Relaxed structures from a DFT study of dmbd adsorbed on Ru(10-15)

They can include metastable forms and reference structures, such as a clean host or a free molecule. Learned potentials proposed many of the starting structures, and made any amorphous part.

A slab (C6H10Ru80), relaxed in rev-vdW-DF2 with the first 40 atoms held:
96
Lattice="12.5651 0 0 -1.1695 10.7792 0 0 0 25" pbc="T T F"
Ru 6.883 0.747 6
Ru 6.591 3.442 6
Ru 6.299 6.136 6
Ru 6.006 8.831 6
Ru 0.308 0.034 6.134
Ru 0.016 2.728 6.134
Ru -0.276 5.423 6.134
Ru -0.569 8.118 6.134
Ru 4.544 1.856 6.803
Ru 4.252 4.551 6.803
Ru 3.96 7.246 6.803
Ru 3.667 9.941 6.803
Ru 10.535 1.143 6.937
Ru 10.242 3.838 6.937
Ru 9.95 6.533 6.937
Ru 9.657 9.227 6.937
Ru 2.498 0.271 7.607
Ru 2.205 2.966 7.607
Ru 1.913 5.661 7.607
Ru 1.621 8.355 7.607
Ru 8.196 2.252 7.741
Ru 7.903 4.947 7.741
Ru 7.611 7.642 7.741
Ru 7.318 10.337 7.741
Ru 0.159 1.381 8.411
Ru -0.134 4.075 8.411
Ru -0.426 6.77 8.411
Ru -0.718 9.465 8.411
Ru 6.149 0.667 8.544
Ru 5.857 3.362 8.544
Ru 5.564 6.057 8.544
Ru 5.272 8.752 8.544
Ru 10.385 2.49 9.214
Ru 10.092 5.185 9.214
Ru 9.8 7.88 9.214
Ru 9.508 10.574 9.214
Ru 3.81 1.777 9.348
Ru 3.518 4.471 9.348
Ru 3.225 7.166 9.348
Ru 2.933 9.861 9.348
Ru 8.348 0.906 10.011
Ru 8.052 3.6 10.014
Ru 7.762 6.296 10.018
Ru 7.47 8.994 10.014
Ru 1.768 0.19 10.113
Ru 1.468 2.886 10.109
Ru 1.178 5.582 10.11
Ru 0.893 8.277 10.114
Ru 5.996 2.017 10.794
Ru 5.704 4.715 10.776
Ru 5.417 7.409 10.767
Ru 5.125 10.096 10.788
Ru 11.971 1.297 10.933
Ru 11.676 3.992 10.932
Ru 11.384 6.689 10.933
Ru 11.092 9.384 10.935
Ru 3.625 3.11 11.614
Ru 3.34 5.816 11.621
Ru 3.933 0.43 11.662
Ru 9.623 2.409 11.747
Ru 9.326 5.104 11.746
Ru 9.039 7.797 11.745
Ru 3.062 8.495 11.658
Ru 8.752 10.49 11.746
Ru 1.581 1.532 12.325
Ru 1.282 4.225 12.319
Ru 0.991 6.924 12.323
Ru 0.7 9.617 12.329
Ru 7.545 0.831 12.47
Ru 7.286 3.515 12.454
Ru 6.971 6.222 12.459
Ru 6.673 8.915 12.469
Ru 11.887 2.653 13.077
Ru 11.597 5.347 13.079
Ru 11.305 8.04 13.079
Ru 11.012 10.738 13.078
Ru 4.45 10.04 13.219
Ru 5.319 1.913 13.261
Ru 4.981 4.624 13.278
Ru 4.699 7.331 13.289
C 4.994 3.385 15.129
H 2.676 4.794 15.143
C 5.523 4.729 15.332
H 7.439 5.783 15.259
C 4.6 5.859 15.339
H 5.708 2.576 15.405
H 3.965 3.159 15.424
H 7.563 4.023 15.416
H 2.542 6.534 15.409
C 5.074 7.226 15.408
H 6.125 7.41 15.644
C 6.971 4.9 15.722
C 3.133 5.644 15.668
H 4.396 7.939 15.89
H 7.057 5.009 16.819
H 3.033 5.468 16.755

A slab (C6H10Ru80), relaxed in rev-vdW-DF2 with the first 40 atoms held:
96
Lattice="12.5651 0 0 -1.1695 10.7792 0 0 0 25" pbc="T T F"
Ru 6.883 0.747 6
Ru 6.591 3.442 6
Ru 6.299 6.136 6
Ru 6.006 8.831 6
Ru 0.308 0.034 6.134
Ru 0.016 2.728 6.134
Ru -0.276 5.423 6.134
Ru -0.569 8.118 6.134
Ru 4.544 1.856 6.803
Ru 4.252 4.551 6.803
Ru 3.96 7.246 6.803
Ru 3.667 9.941 6.803
Ru 10.535 1.143 6.937
Ru 10.242 3.838 6.937
Ru 9.95 6.533 6.937
Ru 9.657 9.227 6.937
Ru 2.498 0.271 7.607
Ru 2.205 2.966 7.607
Ru 1.913 5.661 7.607
Ru 1.621 8.355 7.607
Ru 8.196 2.252 7.741
Ru 7.903 4.947 7.741
Ru 7.611 7.642 7.741
Ru 7.318 10.337 7.741
Ru 0.159 1.381 8.411
Ru -0.134 4.075 8.411
Ru -0.426 6.77 8.411
Ru -0.718 9.465 8.411
Ru 6.149 0.667 8.544
Ru 5.857 3.362 8.544
Ru 5.564 6.057 8.544
Ru 5.272 8.752 8.544
Ru 10.385 2.49 9.214
Ru 10.092 5.185 9.214
Ru 9.8 7.88 9.214
Ru 9.508 10.574 9.214
Ru 3.81 1.777 9.348
Ru 3.518 4.471 9.348
Ru 3.225 7.166 9.348
Ru 2.933 9.861 9.348
Ru 8.346 0.91 10.01
Ru 8.057 3.602 10.011
Ru 7.765 6.293 10.012
Ru 7.47 8.989 10.008
Ru 1.763 0.196 10.116
Ru 1.473 2.888 10.12
Ru 1.179 5.584 10.118
Ru 0.892 8.278 10.116
Ru 6.004 2.017 10.795
Ru 5.711 4.711 10.796
Ru 5.418 7.406 10.794
Ru 5.126 10.101 10.795
Ru 11.972 1.293 10.916
Ru 11.381 6.695 10.947
Ru 11.097 9.369 10.941
Ru 11.677 3.99 10.956
Ru 3.926 0.427 11.648
Ru 3.632 3.121 11.647
Ru 3.341 5.815 11.644
Ru 3.048 8.509 11.647
Ru 9.642 2.404 11.724
Ru 9.34 5.105 11.741
Ru 9.038 7.8 11.732
Ru 8.748 10.492 11.705
Ru 1.581 1.549 12.317
Ru 1.29 4.237 12.325
Ru 0.985 6.928 12.327
Ru 0.732 9.622 12.308
Ru 7.545 0.821 12.473
Ru 7.258 3.517 12.473
Ru 6.965 6.213 12.473
Ru 6.668 8.904 12.472
Ru 11.912 2.649 13.143
Ru 11.601 5.372 13.093
Ru 11.325 8.053 13.126
Ru 11.004 10.723 13.134
Ru 5.322 1.942 13.23
Ru 5.029 4.635 13.231
Ru 4.736 7.331 13.23
Ru 4.446 10.027 13.231
H 9.641 0.089 14.869
C 10.795 9.492 14.999
H 9.467 1.829 15.12
C 12.465 0.06 15.239
C 11.531 1.181 15.186
H 9.746 9.264 15.204
H 1.801 1.136 15.323
C 11.978 2.553 15.29
H 11.49 8.69 15.333
C 10.052 0.947 15.419
H 0.765 10.155 15.471
H 0.436 2.754 15.618
C 1.313 0.243 15.741
H 11.246 3.26 15.698
H 9.887 0.772 16.498
H 1.311 0.339 16.842

A slab (C6H10Ru80), relaxed in rev-vdW-DF2 with the first 40 atoms held:
96
Lattice="12.5651 0 0 -1.1695 10.7792 0 0 0 25" pbc="T T F"
Ru 6.883 0.747 6
Ru 6.591 3.442 6
Ru 6.299 6.136 6
Ru 6.006 8.831 6
Ru 0.308 0.034 6.134
Ru 0.016 2.728 6.134
Ru -0.276 5.423 6.134
Ru -0.569 8.118 6.134
Ru 4.544 1.856 6.803
Ru 4.252 4.551 6.803
Ru 3.96 7.246 6.803
Ru 3.667 9.941 6.803
Ru 10.535 1.143 6.937
Ru 10.242 3.838 6.937
Ru 9.95 6.533 6.937
Ru 9.657 9.227 6.937
Ru 2.498 0.271 7.607
Ru 2.205 2.966 7.607
Ru 1.913 5.661 7.607
Ru 1.621 8.355 7.607
Ru 8.196 2.252 7.741
Ru 7.903 4.947 7.741
Ru 7.611 7.642 7.741
Ru 7.318 10.337 7.741
Ru 0.159 1.381 8.411
Ru -0.134 4.075 8.411
Ru -0.426 6.77 8.411
Ru -0.718 9.465 8.411
Ru 6.149 0.667 8.544
Ru 5.857 3.362 8.544
Ru 5.564 6.057 8.544
Ru 5.272 8.752 8.544
Ru 10.385 2.49 9.214
Ru 10.092 5.185 9.214
Ru 9.8 7.88 9.214
Ru 9.508 10.574 9.214
Ru 3.81 1.777 9.348
Ru 3.518 4.471 9.348
Ru 3.225 7.166 9.348
Ru 2.933 9.861 9.348
Ru 8.351 0.906 10.01
Ru 8.054 3.596 10.004
Ru 7.76 6.295 10.005
Ru 7.468 8.994 10.005
Ru 1.771 0.19 10.116
Ru 1.478 2.888 10.116
Ru 1.181 5.582 10.12
Ru 0.889 8.273 10.12
Ru 6.004 2.017 10.795
Ru 5.711 4.71 10.793
Ru 5.416 7.404 10.794
Ru 5.127 10.1 10.793
Ru 11.967 1.299 10.947
Ru 11.672 3.998 10.949
Ru 11.395 6.691 10.923
Ru 11.089 9.378 10.95
Ru 3.931 0.428 11.644
Ru 3.639 3.12 11.644
Ru 3.34 5.816 11.649
Ru 3.047 8.51 11.65
Ru 9.628 2.413 11.744
Ru 9.331 5.11 11.712
Ru 9.041 7.789 11.711
Ru 8.753 10.488 11.743
Ru 1.587 1.534 12.315
Ru 1.305 4.212 12.318
Ru 1.015 6.926 12.312
Ru 0.717 9.639 12.319
Ru 7.549 0.82 12.472
Ru 7.257 3.514 12.47
Ru 6.959 6.211 12.469
Ru 6.671 8.905 12.469
Ru 11.908 2.637 13.088
Ru 11.591 5.356 13.132
Ru 11.303 8.035 13.134
Ru 11.028 10.759 13.088
Ru 5.324 1.941 13.232
Ru 5.031 4.635 13.23
Ru 4.739 7.332 13.231
Ru 4.444 10.026 13.23
H 8.785 5.311 14.959
H 8.56 7.518 14.978
C -0.411 5.265 15.229
C 10.875 5.901 15.221
C 10.727 7.366 15.224
C -0.711 8.244 15.226
H 9.871 3.997 15.442
H 0.506 5.833 15.403
H 0.301 7.869 15.393
H 9.359 9.028 15.45
H -0.365 4.238 15.607
C 9.664 5.068 15.575
C 9.375 7.938 15.586
H -0.868 9.26 15.603
H 9.389 5.238 16.632
H 9.149 7.72 16.646

A slab (C6H10Ru80), relaxed in rev-vdW-DF2 with the first 40 atoms held:
96
Lattice="12.5651 0 0 -1.1695 10.7792 0 0 0 25" pbc="T T F"
Ru 6.883 0.747 6
Ru 6.591 3.442 6
Ru 6.299 6.136 6
Ru 6.006 8.831 6
Ru 0.308 0.034 6.134
Ru 0.016 2.728 6.134
Ru -0.276 5.423 6.134
Ru -0.569 8.118 6.134
Ru 4.544 1.856 6.803
Ru 4.252 4.551 6.803
Ru 3.96 7.246 6.803
Ru 3.667 9.941 6.803
Ru 10.535 1.143 6.937
Ru 10.242 3.838 6.937
Ru 9.95 6.533 6.937
Ru 9.657 9.227 6.937
Ru 2.498 0.271 7.607
Ru 2.205 2.966 7.607
Ru 1.913 5.661 7.607
Ru 1.621 8.355 7.607
Ru 8.196 2.252 7.741
Ru 7.903 4.947 7.741
Ru 7.611 7.642 7.741
Ru 7.318 10.337 7.741
Ru 0.159 1.381 8.411
Ru -0.134 4.075 8.411
Ru -0.426 6.77 8.411
Ru -0.718 9.465 8.411
Ru 6.149 0.667 8.544
Ru 5.857 3.362 8.544
Ru 5.564 6.057 8.544
Ru 5.272 8.752 8.544
Ru 10.385 2.49 9.214
Ru 10.092 5.185 9.214
Ru 9.8 7.88 9.214
Ru 9.508 10.574 9.214
Ru 3.81 1.777 9.348
Ru 3.518 4.471 9.348
Ru 3.225 7.166 9.348
Ru 2.933 9.861 9.348
Ru 8.348 0.905 10.008
Ru 8.056 3.603 10.006
Ru 7.766 6.298 10.012
Ru 7.471 8.989 10.008
Ru 1.763 0.191 10.118
Ru 1.472 2.885 10.111
Ru 1.183 5.582 10.115
Ru 0.888 8.278 10.122
Ru 6.003 2.014 10.792
Ru 5.71 4.709 10.794
Ru 5.418 7.407 10.794
Ru 5.126 10.101 10.795
Ru 11.982 1.296 10.932
Ru 11.386 6.683 10.944
Ru 11.68 4 10.953
Ru 11.092 9.383 10.953
Ru 3.925 0.423 11.646
Ru 3.639 3.124 11.644
Ru 3.345 5.821 11.642
Ru 3.046 8.512 11.647
Ru 9.639 2.403 11.709
Ru 9.337 5.1 11.733
Ru 9.044 7.798 11.74
Ru 8.761 10.491 11.72
Ru 1.586 1.545 12.317
Ru 1.329 4.239 12.314
Ru 0.991 6.917 12.328
Ru 0.691 9.621 12.336
Ru 7.546 0.818 12.469
Ru 7.257 3.519 12.468
Ru 6.963 6.209 12.472
Ru 6.672 8.904 12.471
Ru 11.907 2.677 13.145
Ru 11.622 5.341 13.124
Ru 11.294 8.012 13.091
Ru 11.042 10.745 13.144
Ru 5.325 1.942 13.226
Ru 5.031 4.636 13.231
Ru 4.737 7.331 13.231
Ru 4.445 10.026 13.23
H 9.238 1.566 14.852
C 11.198 2.495 15.145
H 9.203 3.321 15.08
C 11.813 3.809 15.073
H 9.236 10.627 15.14
C 12.048 1.305 15.246
C 10.322 10.755 15.161
H 11.12 4.652 15.286
C 9.712 2.398 15.393
H 1.459 2.256 15.453
H 0.246 3.97 15.484
H 1.445 0.503 15.699
H 10.846 9.971 15.721
C 0.869 1.424 15.859
H 9.532 2.248 16.474
H 0.764 1.581 16.949

A slab (C6H10Ru80), relaxed in rev-vdW-DF2 with the first 40 atoms held:
96
Lattice="12.5651 0 0 -1.1695 10.7792 0 0 0 25" pbc="T T F"
Ru 6.883 0.747 6
Ru 6.591 3.442 6
Ru 6.299 6.136 6
Ru 6.006 8.831 6
Ru 0.308 0.034 6.134
Ru 0.016 2.728 6.134
Ru -0.276 5.423 6.134
Ru -0.569 8.118 6.134
Ru 4.544 1.856 6.803
Ru 4.252 4.551 6.803
Ru 3.96 7.246 6.803
Ru 3.667 9.941 6.803
Ru 10.535 1.143 6.937
Ru 10.242 3.838 6.937
Ru 9.95 6.533 6.937
Ru 9.657 9.227 6.937
Ru 2.498 0.271 7.607
Ru 2.205 2.966 7.607
Ru 1.913 5.661 7.607
Ru 1.621 8.355 7.607
Ru 8.196 2.252 7.741
Ru 7.903 4.947 7.741
Ru 7.611 7.642 7.741
Ru 7.318 10.337 7.741
Ru 0.159 1.381 8.411
Ru -0.134 4.075 8.411
Ru -0.426 6.77 8.411
Ru -0.718 9.465 8.411
Ru 6.149 0.667 8.544
Ru 5.857 3.362 8.544
Ru 5.564 6.057 8.544
Ru 5.272 8.752 8.544
Ru 10.385 2.49 9.214
Ru 10.092 5.185 9.214
Ru 9.8 7.88 9.214
Ru 9.508 10.574 9.214
Ru 3.81 1.777 9.348
Ru 3.518 4.471 9.348
Ru 3.225 7.166 9.348
Ru 2.933 9.861 9.348
Ru 8.348 0.904 10.007
Ru 8.053 3.601 10.006
Ru 7.763 6.298 10.008
Ru 7.471 8.99 10.01
Ru 1.768 0.194 10.12
Ru 1.475 2.884 10.113
Ru 1.183 5.583 10.113
Ru 0.891 8.273 10.12
Ru 6.004 2.015 10.795
Ru 5.712 4.71 10.794
Ru 5.417 7.405 10.794
Ru 5.125 10.101 10.795
Ru 11.97 1.302 10.942
Ru 11.693 3.994 10.944
Ru 11.386 6.685 10.943
Ru 11.088 9.382 10.94
Ru 3.925 0.425 11.648
Ru 3.641 3.117 11.644
Ru 3.347 5.82 11.646
Ru 3.047 8.512 11.646
Ru 9.628 2.407 11.717
Ru 9.338 5.102 11.718
Ru 9.041 7.794 11.736
Ru 8.747 10.493 11.736
Ru 1.585 1.535 12.323
Ru 1.336 4.236 12.302
Ru 0.998 6.923 12.324
Ru 0.692 9.617 12.326
Ru 7.549 0.819 12.47
Ru 7.257 3.516 12.472
Ru 6.964 6.21 12.47
Ru 6.671 8.905 12.472
Ru 11.916 2.652 13.139
Ru 11.631 5.354 13.142
Ru 11.289 8.05 13.086
Ru 10.998 10.726 13.084
Ru 5.327 1.941 13.232
Ru 5.033 4.637 13.229
Ru 4.737 7.332 13.231
Ru 4.443 10.025 13.231
C 11.089 2.392 15.101
H 10.07 2.79 15.082
H 9.91 4.823 15.136
C 10.854 5.377 15.14
C -0.347 3.241 15.321
C -0.462 4.706 15.321
H 1.827 3.02 15.438
H 1.66 5.242 15.394
H 11.149 1.361 15.469
H 10.767 6.394 15.539
H 0.543 6.579 15.726
H 0.91 1.539 15.764
C 0.909 2.628 15.901
C 0.703 5.502 15.871
H 0.967 2.839 16.985
H 0.809 5.31 16.954
